Relaxed structures from a DFT study of the CsCl-type RuAl(110) / 3 atomic planes of Ta-terminated rock-salt TaN(111) / CsCl-type RuAl(110) junction

They can include metastable forms and reference structures, such as a clean host or a free molecule. Learned potentials proposed many of the starting structures, and made any amorphous part.

One of the parted halves (40 Al and 40 Ru atoms), relaxed in r2SCAN with the first 32 atoms held:
80
Lattice="6.05 0 0 0 16.6345 0 0 0 38" pbc="T T F"
Ru 3.023 1.877 28.364
Ru 6.048 1.877 28.364
Al 1.511 3.957 28.364
Al 4.536 3.957 28.364
Ru 3.023 6.036 28.364
Ru 6.048 6.036 28.364
Al 1.511 8.115 28.364
Al 4.536 8.115 28.364
Ru 3.023 10.195 28.364
Ru 6.048 10.195 28.364
Al 1.511 12.274 28.364
Al 4.536 12.274 28.364
Ru 3.023 14.353 28.364
Ru 6.048 14.353 28.364
Al 1.511 16.433 28.364
Al 4.536 16.433 28.364
Al 1.511 1.877 30.47
Al 4.536 1.877 30.47
Ru 3.023 3.957 30.47
Ru 6.048 3.957 30.47
Al 1.511 6.036 30.47
Al 4.536 6.036 30.47
Ru 3.023 8.115 30.47
Ru 6.048 8.115 30.47
Al 1.511 10.195 30.47
Al 4.536 10.195 30.47
Ru 3.023 12.274 30.47
Ru 6.048 12.274 30.47
Al 1.511 14.353 30.47
Al 4.536 14.353 30.47
Ru 3.023 16.433 30.47
Ru 6.048 16.433 30.47
Al 1.511 1.877 22.107
Al 4.536 1.877 22.107
Ru 3.024 3.956 22.071
Ru 6.048 3.956 22.073
Al 1.511 6.036 22.107
Al 4.536 6.036 22.107
Ru 3.023 8.115 22.073
Ru 6.049 8.115 22.071
Al 1.511 10.194 22.107
Al 4.536 10.194 22.107
Ru 3.023 12.273 22.07
Ru 6.048 12.274 22.073
Al 1.511 14.353 22.107
Al 4.536 14.353 22.107
Ru 3.023 16.433 22.073
Ru 6.048 16.432 22.07
Ru 3.024 1.877 24.19
Ru 6.048 1.878 24.19
Al 1.512 3.957 24.157
Al 4.535 3.956 24.157
Ru 3.024 6.036 24.19
Ru 6.048 6.035 24.191
Al 1.51 8.115 24.157
Al 4.537 8.115 24.157
Ru 3.023 10.194 24.19
Ru 6.049 10.195 24.19
Al 1.512 12.274 24.157
Al 4.535 12.273 24.157
Ru 3.023 14.354 24.19
Ru 6.048 14.352 24.19
Al 1.51 16.432 24.157
Al 4.537 16.432 24.157
Al 1.511 1.877 26.277
Al 4.536 1.877 26.277
Ru 3.023 3.956 26.264
Ru 6.048 3.957 26.265
Al 1.511 6.036 26.278
Al 4.536 6.036 26.278
Ru 3.023 8.115 26.264
Ru 6.048 8.115 26.264
Al 1.511 10.195 26.278
Al 4.536 10.195 26.277
Ru 3.023 12.274 26.264
Ru 6.048 12.274 26.265
Al 1.511 14.353 26.277
Al 4.536 14.353 26.278
Ru 3.024 16.433 26.265
Ru 6.048 16.432 26.264
